Relaxed surfaces of In2W3O12 (Pbcn)

Miller indices refer to the conventional cell with roughly a = 13.4 Å, b = 9.7 Å, c = 9.8 Å. A slab's termination, or an adsorbate's site, needn't be the most stable one. Unless it was free, the lattice is the bulk crystal's, which may come from another functional.

A (023) slab (32 In, 192 O and 48 W atoms), relaxed in PBEsol with the first 128 atoms held:
272
Lattice="13.5023 0 0 0 35.1171 0 0 0 27.6419" pbc="T T F"
In 1.599 11.14 11.39
In 5.152 28.699 11.39
O 11.618 1.423 11.452
O 11.203 15.564 11.522
O 8.636 18.981 11.452
O 9.051 33.122 11.522
O 1.225 9.042 11.582
O 10.286 11.841 11.621
O 5.527 26.601 11.582
O 9.967 29.399 11.621
W 0 7.756 11.652
W 6.751 25.315 11.652
O 5.527 0.968 12.058
O 0.806 6.24 12.089
O 13.107 11.492 12.123
W 1.956 14.84 12.057
O 5.946 15.085 12.133
O 1.225 18.527 12.058
O 5.946 23.798 12.089
O 7.147 29.05 12.123
W 4.795 32.398 12.057
O 0.806 32.643 12.133
O 10.286 3.907 12.191
In 8.35 4.758 12.175
O 6.356 5.57 12.226
O 9.967 21.465 12.191
In 11.904 22.317 12.175
O 0.395 23.128 12.226
W 4.795 6.402 12.287
W 1.956 23.96 12.287
W 11.546 2.74 12.642
W 8.707 20.298 12.642
O 13.107 3.572 12.703
O 3.535 5.235 12.738
O 7.147 21.131 12.703
O 3.216 22.793 12.738
O 7.557 2.902 12.84
In 1.599 4.383 12.754
O 7.557 11.616 12.796
O 0.395 15.208 12.806
O 12.697 20.46 12.84
In 5.152 21.942 12.754
O 12.697 29.174 12.796
O 6.356 32.767 12.806
O 12.278 8.173 12.871
W 11.546 11.86 12.872
O 7.976 25.732 12.871
W 8.707 29.419 12.872
O 7.976 0.1 13.347
W 6.751 1.386 13.277
O 3.216 14.859 13.308
O 12.278 17.658 13.347
W 0 18.944 13.277
O 3.535 32.418 13.308
O 2.3 11.137 13.406
O 4.451 28.695 13.406
O 2.3 2.516 13.513
O 4.866 7.719 13.477
In 11.904 15.56 13.538
O 4.451 20.074 13.513
O 1.885 25.277 13.477
In 8.35 33.118 13.538
O 11.618 13.457 13.647
O 8.636 31.016 13.647
O 4.866 17.266 13.995
O 1.885 34.825 13.995
O 11.203 10.65 14.129
In 5.152 15.164 14.103
O 9.051 28.208 14.129
In 1.599 32.722 14.103
O 11.203 2.029 14.235
O 8.636 5.446 14.165
O 9.051 19.587 14.235
O 11.618 23.005 14.165
O 5.527 13.066 14.295
O 9.967 15.864 14.334
O 1.225 30.624 14.295
O 10.286 33.423 14.334
W 6.751 11.78 14.365
W 0 29.338 14.365
W 1.956 1.305 14.77
O 5.946 1.55 14.846
O 1.225 4.992 14.771
O 5.946 10.263 14.802
O 7.147 15.515 14.836
W 4.795 18.863 14.77
O 0.806 19.108 14.846
O 5.527 22.55 14.771
O 0.806 27.822 14.802
O 13.107 33.074 14.836
O 9.967 7.93 14.904
In 11.904 8.782 14.888
O 0.395 9.593 14.939
O 10.286 25.489 14.904
In 8.35 26.34 14.888
O 6.356 27.152 14.939
W 1.956 10.425 15
W 4.795 27.984 15
W 8.707 6.763 15.355
O 7.147 7.596 15.416
W 11.546 24.322 15.355
O 13.107 25.154 15.416
O 0.395 1.673 15.519
In 5.152 8.407 15.467
O 3.216 9.258 15.451
O 12.697 15.639 15.509
O 6.356 19.232 15.519
In 1.599 25.965 15.467
O 3.535 26.817 15.451
O 7.557 33.198 15.509
O 12.697 6.925 15.553
O 7.976 12.197 15.584
W 8.707 15.884 15.585
O 7.557 24.484 15.553
O 12.278 29.755 15.584
W 11.546 33.442 15.585
O 3.216 1.324 16.021
W 0 5.409 15.99
O 3.535 18.883 16.021
W 6.751 22.968 15.99
O 12.278 4.123 16.06
O 4.451 15.16 16.119
O 7.976 21.682 16.06
O 2.3 32.719 16.119
O 1.885 11.742 16.19
O 4.866 29.301 16.19
In 11.904 2.025 16.251
In 8.35 19.583 16.251
O 7.638 3.434 7.472
O 12.615 20.992 7.472
O 4.73 11.67 7.898
O 2.022 29.229 7.898
O 2.291 3.045 8.099
O 4.46 20.603 8.099
O 4.71 8.916 8.367
O 2.042 26.475 8.367
O 5.527 5.121 8.501
O 1.225 22.68 8.501
O 11.602 15.067 8.796
O 8.652 32.626 8.796
W 6.677 3.721 8.856
In 5.399 7.092 8.854
O 10.153 7.401 8.888
W 0.074 21.28 8.856
In 1.352 24.65 8.854
O 10.101 24.959 8.888
O 7.366 7.502 9.109
O 12.887 25.061 9.109
O 5.76 2.216 9.232
W 4.76 10.56 9.189
O 0.991 19.774 9.232
W 1.991 28.119 9.189
O 0.225 1.452 9.279
O 6.526 19.011 9.279
O 10.101 17.425 9.445
O 10.152 34.984 9.445
W 1.888 2.198 9.529
W 4.863 19.757 9.529
O 5.174 14.109 9.615
O 1.577 31.668 9.615
O 7.253 16.102 9.711
O 13.001 33.66 9.711
In 12.099 0.352 9.761
O 3.178 0.955 9.819
In 8.154 17.911 9.761
O 3.574 18.514 9.819
W 11.508 16.343 9.93
O 13.093 17.214 9.914
W 8.745 33.902 9.93
O 7.161 34.772 9.914
W 8.911 7.763 9.998
W 11.342 25.322 9.998
In 5.174 0.408 10.088
O 12.724 7.615 10.124
O 6.304 10.758 10.095
In 1.577 17.966 10.088
O 7.529 25.174 10.124
O 0.447 28.317 10.095
O 7.79 4.125 10.191
O 3.291 10.815 10.224
O 12.464 21.684 10.191
O 3.46 28.374 10.224
O 9.006 9.516 10.486
O 7.794 13.334 10.499
W 6.538 14.638 10.507
O 11.248 27.075 10.486
O 12.46 30.893 10.499
W 0.214 32.197 10.507
O 4.435 7.11 10.683
O 2.316 24.668 10.683
O 1.861 3.397 10.848
O 2.237 16.058 10.784
O 4.89 20.956 10.848
O 4.514 33.617 10.784
In 8.265 11.367 10.866
In 11.989 28.926 10.866
O 1.842 13.23 11.288
O 4.909 30.789 11.288
O 8.971 6.634 11.398
O 11.282 24.193 11.398
O 4.531 6.531 16.244
O 2.22 24.089 16.244
O 8.593 17.493 16.353
O 11.66 35.052 16.353
In 5.238 1.798 16.776
O 11.641 9.768 16.794
In 1.513 19.356 16.776
O 8.612 27.327 16.794
O 8.988 14.666 16.857
O 11.265 32.224 16.857
O 9.067 6.056 16.959
O 11.186 23.614 16.959
W 13.289 16.086 17.135
O 1.043 17.39 17.143
W 6.965 33.644 17.135
O 5.709 34.948 17.143
O 4.497 3.649 17.156
O 2.254 21.208 17.156
O 10.211 2.35 17.418
O 10.042 19.908 17.418
O 7.198 2.407 17.546
O 0.778 5.55 17.518
O 5.712 9.04 17.451
O 13.056 19.965 17.546
O 5.973 23.108 17.518
O 1.039 26.599 17.451
W 4.591 5.402 17.644
In 8.328 12.757 17.554
W 2.16 22.961 17.644
In 11.925 30.316 17.554
O 6.342 13.51 17.728
W 4.757 14.38 17.712
O 0.409 31.068 17.728
W 1.994 31.939 17.712
O 10.325 12.21 17.823
O 9.929 29.769 17.823
In 1.403 12.813 17.881
O 0.501 14.622 17.931
In 5.348 30.371 17.881
O 6.25 32.18 17.931
O 11.925 16.614 18.026
O 8.328 34.173 18.026
W 11.615 10.967 18.113
W 8.639 28.525 18.113
O 3.35 13.298 18.197
O 3.401 30.857 18.197
O 7.742 10.949 18.41
O 13.278 11.713 18.363
O 12.511 28.508 18.41
O 6.976 29.271 18.363
W 8.742 2.605 18.453
O 6.136 5.663 18.533
W 11.511 20.163 18.453
O 0.615 23.221 18.533
O 3.35 5.764 18.754
In 8.103 6.073 18.788
W 6.825 9.444 18.786
O 4.85 15.656 18.846
O 3.401 23.323 18.754
In 12.15 23.632 18.788
W 13.428 27.002 18.786
O 1.901 33.215 18.846
O 7.976 8.044 19.141
O 12.278 25.603 19.141
O 8.793 4.249 19.275
O 11.461 21.807 19.275
O 11.212 10.12 19.543
O 9.042 27.679 19.543
O 8.773 1.495 19.744
O 11.481 19.053 19.744
O 5.864 9.731 20.17
O 0.887 27.29 20.17

A (100) slab (8 In, 48 O and 12 W atoms), relaxed in PBEsol with the first 28 atoms held:
68
Lattice="9.7055 0 0 0 9.8164 0 0 0 27.9233" pbc="T T F"
O 1.253 1.245 11.392
O 8.453 6.153 11.392
O 8.918 3.231 11.811
O 0.788 8.139 11.811
In 7.285 4.563 12.185
In 2.42 9.472 12.185
O 4.103 0.92 12.471
W 5.86 1.171 12.542
O 5.603 5.829 12.471
W 3.845 6.079 12.542
O 6.161 2.89 12.886
O 3.544 7.798 12.886
O 6.576 0.145 13.802
O 3.13 5.053 13.802
O 1.723 0.145 14.121
O 7.983 5.053 14.121
O 1.309 2.89 15.037
O 8.397 7.798 15.037
W 1.007 1.171 15.381
W 8.698 6.079 15.381
O 8.956 0.92 15.453
O 0.75 5.829 15.453
In 2.433 4.563 15.738
In 7.273 9.472 15.738
O 4.065 3.231 16.113
O 5.64 8.139 16.113
O 6.105 1.245 16.532
O 3.6 6.153 16.532
O 6.555 4.666 7.497
O 3.15 9.574 7.497
O 6.255 1.913 8.225
O 3.45 6.821 8.225
W 5.822 3.627 8.644
O 4.017 3.869 8.614
W 3.884 8.535 8.644
O 5.688 8.777 8.614
In 7.203 0.282 9.083
In 2.502 5.19 9.083
O 8.9 1.564 9.403
O 0.806 6.472 9.403
O 1.196 3.621 9.668
O 8.51 8.529 9.668
O 6.485 4.04 10.254
O 3.22 8.948 10.254
W 0.219 2.43 10.569
W 9.487 7.338 10.569
O 6.604 0.701 11.016
O 3.101 5.61 11.016
O 1.752 0.701 16.907
O 7.954 5.61 16.907
W 5.072 2.43 17.354
W 4.634 7.338 17.354
O 1.632 4.04 17.669
O 8.073 8.948 17.669
O 6.049 3.621 18.255
O 3.657 8.529 18.255
O 4.047 1.564 18.52
O 5.658 6.472 18.52
In 2.35 0.282 18.84
In 7.355 5.19 18.84
W 0.969 3.627 19.279
O 8.87 3.869 19.309
W 8.736 8.535 19.279
O 0.836 8.777 19.309
O 1.403 1.913 19.698
O 8.303 6.821 19.698
O 1.703 4.666 20.427
O 8.003 9.574 20.427

A (211) slab (24 In, 144 O and 36 W atoms), relaxed in PBEsol with the first 112 atoms held:
204
Lattice="13.8042 0 0 -0.1568 19.3092 0 0 0 31.1907" pbc="T T F"
O 1.735 6.751 11.541
O 0.515 9.37 11.643
O 5.588 11.111 11.669
W 5.361 12.871 11.709
O 5.872 1.311 11.811
O 8.162 3.109 11.915
O 9.258 12.205 11.88
W 12.227 15.518 11.857
W 11.969 5.62 12.095
O 12.139 7.389 12.077
W 1.949 8.419 12.093
O 7.66 6.045 12.232
O 4.594 17.866 12.196
O 2.732 15.646 12.285
O 11.501 10.395 12.369
O 11.785 0.595 12.511
O 1.844 3.956 12.595
O 1.746 12.864 12.74
O 5.846 8.234 12.755
W 7.105 2.04 12.86
O 8.657 14.939 12.976
W 10.268 11.428 13.12
W 3.536 16.897 13.244
O 5.147 13.386 13.389
W 6.856 6.976 13.504
O 8.115 0.782 13.61
O 12.058 15.461 13.625
O 12.117 5.06 13.769
O 2.176 8.421 13.854
O 2.303 17.93 13.996
O 6.301 2.971 14.132
O 11.072 12.68 14.08
O 9.211 10.459 14.168
W 12.012 0.597 14.272
O 1.822 1.627 14.287
W 1.992 3.396 14.27
O 5.799 5.907 14.45
W 1.577 12.808 14.508
O 4.547 16.12 14.485
O 8.089 7.705 14.554
W 8.443 15.454 14.655
O 8.216 17.215 14.696
O 13.289 18.955 14.721
O 12.226 2.265 14.823
O 3.564 3.867 14.936
O 1.724 11.121 15.031
O 0.004 13.464 14.993
O 10.441 19.189 15.074
O 0.717 4.121 15.274
O 2.852 13.795 15.255
In 4.947 14.217 15.365
In 11.857 14.224 15.359
O 7.029 14.637 15.355
In 1.465 19.175 15.486
In 8.358 19.169 15.493
O 10.908 8.408 15.594
O 9.877 14.984 15.596
In 5.515 4.216 15.704
In 12.426 4.222 15.698
O -0.049 8.755 15.836
In 2.034 9.174 15.825
In 8.927 9.168 15.832
O 4.129 9.596 15.936
O 6.263 19.271 15.917
O 10.344 4.203 16.117
O 6.976 9.928 16.198
O 5.256 12.27 16.16
O 3.573 0.216 16.254
O 8.716 1.817 16.367
O 7.496 4.436 16.469
O 12.569 6.177 16.495
W 12.342 7.938 16.535
O 12.696 15.686 16.637
O 2.434 7.271 16.706
W 5.404 10.584 16.683
O 1.182 17.484 16.741
W 5.145 0.686 16.921
O 5.315 2.455 16.904
W 8.93 3.485 16.919
O 11.574 12.932 17.022
O 0.837 1.111 17.058
O 9.713 10.712 17.111
O 4.677 5.462 17.195
O 4.804 14.971 17.337
O 8.668 18.332 17.422
O 12.826 3.3 17.581
O 8.727 7.93 17.566
W 0.124 16.415 17.687
O 1.834 10.006 17.802
W 3.444 6.495 17.947
W 10.517 11.963 18.07
O 12.128 8.452 18.215
W 0.032 2.043 18.33
O 1.135 15.158 18.436
O 5.234 10.528 18.451
O 5.293 0.126 18.595
O 9.157 3.487 18.68
O 9.284 12.996 18.822
O 4.248 7.746 18.906
O 2.387 5.526 18.995
O 13.124 17.347 18.959
W 5.031 14.972 19.098
O 8.646 16.003 19.113
W 8.816 17.772 19.096
O 12.779 0.974 19.276
W 8.557 7.874 19.334
O 11.527 11.186 19.311
O 1.265 2.772 19.38
W 1.619 10.52 19.482
O 1.393 12.281 19.522
O 6.465 14.021 19.547
O 5.245 16.64 19.65
O 9.724 1.638 7.105
O 13.642 12.037 7.141
O 5.133 5.573 7.624
O 8.79 8.849 7.783
O 8.54 17.545 7.811
O 1.591 0.898 7.894
W 9.601 1.79 8.801
W 13.483 12.005 8.849
O 9.055 3.468 9.19
W 4.948 5.713 9.316
O 12.114 12.975 9.272
O 8.455 0.537 9.414
O 8.55 6.583 9.447
W 8.797 8.357 9.419
O 13.125 10.26 9.363
O 11.236 1.433 9.523
W 8.339 17.701 9.491
W 1.623 1.032 9.592
O 1.216 12.775 9.583
O 5.086 7.463 9.746
O 3.3 5.081 9.769
O 6.509 18.034 9.867
O 1.457 2.775 9.982
O 8.301 15.945 10.048
O 6.247 4.768 10.123
O 0.181 0.148 10.228
O 3.242 0.351 10.171
O 10.4 8.753 10.156
O 9.981 18.062 10.231
O 7.433 9.204 10.286
In 8.354 4.824 10.57
In 5.01 19.11 10.571
In 11.754 19.096 10.558
In 1.533 4.74 10.713
O 3.943 13.417 10.776
In 5.469 9.121 10.919
In 12.294 9.203 10.872
O 13.271 4.955 11.041
O 6.812 13.599 10.988
In 1.9 13.991 11.026
In 8.821 14.232 11.032
O 10.856 14.673 11.105
O 3.372 9.171 11.315
O 10.397 5.165 11.437
O -0.016 14.803 11.395
O 12.317 17.219 11.395
O 8.468 6.172 19.796
O 6.997 8.589 19.796
O 10.388 18.227 19.753
O 3.609 14.22 19.876
O 9.928 8.719 20.086
O 7.514 18.437 20.15
In 11.964 9.159 20.159
In 5.081 9.4 20.165
O 0.168 9.793 20.202
In 8.491 14.189 20.318
In 1.511 14.271 20.271
O 3.038 9.975 20.415
In 5.448 18.652 20.478
In 1.971 4.282 20.619
In 9.031 4.296 20.633
In 12.431 18.568 20.621
O 13.352 14.188 20.905
O 3.895 3.732 21.02
O 6.956 3.934 20.963
O 10.804 5.33 20.96
O 10.385 14.638 21.035
O 12.484 7.447 21.142
O 0.734 18.624 21.068
O 5.681 1.308 21.209
O 0.471 5.358 21.324
O 1.894 15.929 21.445
O 3.681 18.311 21.422
W 5.514 3.05 21.599
O 5.765 10.617 21.608
O 9.706 2.649 21.668
W 12.446 5.69 21.699
O 12.235 16.809 21.744
O 12.487 3.545 21.777
O 7.66 13.132 21.828
W 11.988 15.035 21.772
O 8.671 10.416 21.919
W 2.033 17.678 21.875
O 11.886 0.615 22.001
W 7.302 11.387 22.341
W 11.34 2.292 22.389
O 5.546 3.185 23.296
O 12.245 5.847 23.379
O 11.995 14.543 23.407
O 1.848 17.819 23.566
O 7.143 11.355 24.049
O 11.217 2.445 24.086

A (010) slab (16 In, 96 O and 24 W atoms), relaxed in PBEsol:
136
Lattice="9.8164 0 0 0 13.5023 0 0 0 35.7263" pbc="T T F"
O 1.471 5.756 7.322
O 3.437 7.746 7.322
O 3.973 2.014 7.531
O 0.935 11.488 7.531
W 2.454 6.751 8.326
W 3.911 1.88 9.228
W 0.997 11.623 9.228
O 3.531 5.648 9.355
O 1.377 7.854 9.355
O 4.494 0.229 9.699
O 0.414 13.273 9.699
O 2.212 2.132 9.783
O 2.696 11.371 9.783
O 5.019 3.105 9.966
O 9.706 10.397 9.966
In 5.008 5.087 10.568
In 9.717 8.415 10.568
In 0.464 1.552 10.705
In 4.444 11.95 10.705
O 9.545 3.482 10.967
O 5.18 10.02 10.967
O 9.281 6.356 11.085
O 5.444 7.146 11.085
O 6.944 4.747 11.427
O 7.78 8.756 11.427
O 8.47 0.943 11.681
O 6.254 12.56 11.681
W 8.69 4.838 11.76
W 6.034 8.665 11.76
O 3.924 4.769 12.34
O 0.984 8.733 12.34
O 1.493 1.095 12.491
O 3.416 12.407 12.491
W 7.362 0 12.696
W 2.454 0 13.501
O 8.991 4.83 13.516
O 5.734 8.672 13.516
O 6.451 1.126 13.73
O 8.273 12.376 13.73
W 3.777 4.794 14.102
W 1.132 8.708 14.102
O 3.523 0.98 14.512
O 2.08 4.464 14.501
O 2.828 9.038 14.501
O 1.385 12.522 14.512
O 4.249 6.387 14.71
O 0.659 7.115 14.71
O 4.87 3.583 14.798
O 0.038 9.919 14.798
In 0.267 5.147 15.379
In 4.641 8.355 15.379
In 5.292 1.634 15.461
In 9.432 11.868 15.461
O 9.734 3.162 15.962
O 4.991 10.34 15.962
O 9.102 0.357 16.164
O 5.623 13.146 16.164
O 6.999 2.308 16.511
O 8.408 5.751 16.53
O 6.316 7.751 16.53
O 7.726 11.194 16.511
W 8.718 1.965 16.793
W 6.006 11.537 16.793
O 1.476 5.685 17.131
O 3.432 7.817 17.131
O 4.107 2.016 17.19
O 0.801 11.486 17.19
W 7.362 6.751 17.569
W 2.454 6.751 18.158
O 9.015 2.016 18.536
O 5.71 11.486 18.536
O 6.384 5.685 18.596
O 8.34 7.817 18.596
W 3.81 1.965 18.934
W 1.098 11.537 18.934
O 2.09 2.308 19.216
O 3.5 5.751 19.196
O 1.408 7.751 19.196
O 2.818 11.194 19.216
O 4.194 0.357 19.562
O 0.715 13.146 19.562
O 4.826 3.162 19.764
O 0.083 10.34 19.764
In 0.384 1.634 20.265
In 5.175 5.147 20.347
In 9.549 8.355 20.347
In 4.524 11.868 20.265
O 9.778 3.583 20.928
O 4.946 9.919 20.928
O 9.157 6.387 21.016
O 5.568 7.115 21.016
O 8.431 0.98 21.214
O 6.988 4.464 21.225
O 7.737 9.038 21.225
O 6.294 12.522 21.214
W 8.685 4.794 21.625
W 6.04 8.708 21.625
O 1.543 1.126 21.997
O 3.365 12.376 21.997
W 7.362 0 22.225
O 4.082 4.83 22.21
O 0.826 8.672 22.21
W 2.454 0 23.03
O 6.401 1.095 23.235
O 8.324 12.407 23.235
O 8.832 4.769 23.386
O 5.892 8.733 23.386
O 3.562 0.943 24.045
W 3.782 4.838 23.966
W 1.126 8.665 23.966
O 1.346 12.56 24.045
O 2.036 4.747 24.299
O 2.872 8.756 24.299
O 4.373 6.356 24.642
O 0.535 7.146 24.642
O 4.636 3.482 24.76
O 0.272 10.02 24.76
In 5.372 1.552 25.022
In 9.353 11.95 25.022
In 0.1 5.087 25.158
In 4.808 8.415 25.158
O 0.111 3.105 25.76
O 4.798 10.397 25.76
O 7.121 2.132 25.944
O 7.604 11.371 25.944
O 9.402 0.229 26.028
O 5.322 13.273 26.028
O 8.439 5.648 26.371
O 6.285 7.854 26.371
W 8.819 1.88 26.498
W 5.905 11.623 26.498
W 7.362 6.751 27.4
O 8.881 2.014 28.196
O 5.844 11.488 28.196
O 6.379 5.756 28.404
O 8.345 7.746 28.404
